Relaxed structures: CdBr2 on MoSe2

In the stack, the two sheets are strained by up to about 3% to share a cell.

The stack (Br18Cd9Mo13Se26), relaxed in r2SCAN+rVV10:
66
Lattice="11.9393 0 0 5.9696 10.3397 0 0 0 24.0134" pbc="T T F"
Se 6.888 0.265 7.002
Se 3.674 1.061 7.001
Se 12.399 1.856 7.002
Se 9.184 2.651 7.001
Se 5.97 3.447 7.002
Se 2.755 4.242 7.002
Se 11.48 5.037 7
Se 8.265 5.833 7.001
Se 5.051 6.628 7.002
Se 13.776 7.423 7.001
Se 10.562 8.219 7
Se 7.347 9.014 7.002
Se 16.072 9.81 7.002
Mo 0 0 8.661
Mo 8.725 0.795 8.66
Mo 5.511 1.591 8.66
Mo 2.296 2.386 8.661
Mo 11.02 3.181 8.659
Mo 7.806 3.977 8.66
Mo 4.592 4.772 8.661
Mo 13.316 5.567 8.658
Mo 10.102 6.363 8.656
Mo 6.888 7.159 8.659
Mo 15.613 7.953 8.66
Mo 12.399 8.749 8.656
Mo 9.184 9.545 8.658
Se 6.889 0.262 10.316
Se 3.677 1.06 10.318
Se 12.398 1.857 10.321
Se 9.183 2.652 10.319
Se 5.97 3.447 10.322
Se 2.753 4.241 10.32
Se 11.477 5.039 10.312
Se 8.266 5.836 10.315
Se 5.051 6.628 10.32
Se 13.774 7.42 10.313
Se 10.564 8.219 10.308
Se 7.35 9.015 10.318
Se 16.072 9.808 10.321
Br 2.299 1.319 13.857
Br 6.277 1.321 13.858
Br 10.26 1.319 13.855
Br 4.291 4.765 13.856
Br 8.27 4.762 13.859
Br 12.253 4.764 13.861
Br 6.277 8.211 13.857
Br 10.257 8.211 13.865
Br 14.241 8.216 13.86
Cd 0.309 0.17 15.436
Cd 4.289 0.171 15.437
Cd 8.271 0.169 15.437
Cd 2.3 3.617 15.436
Cd 6.28 3.617 15.436
Cd 10.259 3.616 15.437
Cd 4.291 7.063 15.437
Cd 8.269 7.063 15.437
Cd 12.25 7.063 15.438
Br 4.289 2.468 17.014
Br 8.269 2.467 17.014
Br 12.249 2.468 17.014
Br 6.28 5.914 17.014
Br 10.259 5.914 17.014
Br 14.239 5.914 17.014
Br 8.269 9.361 17.014
Br 12.249 9.361 17.014
Br 16.229 9.361 17.015
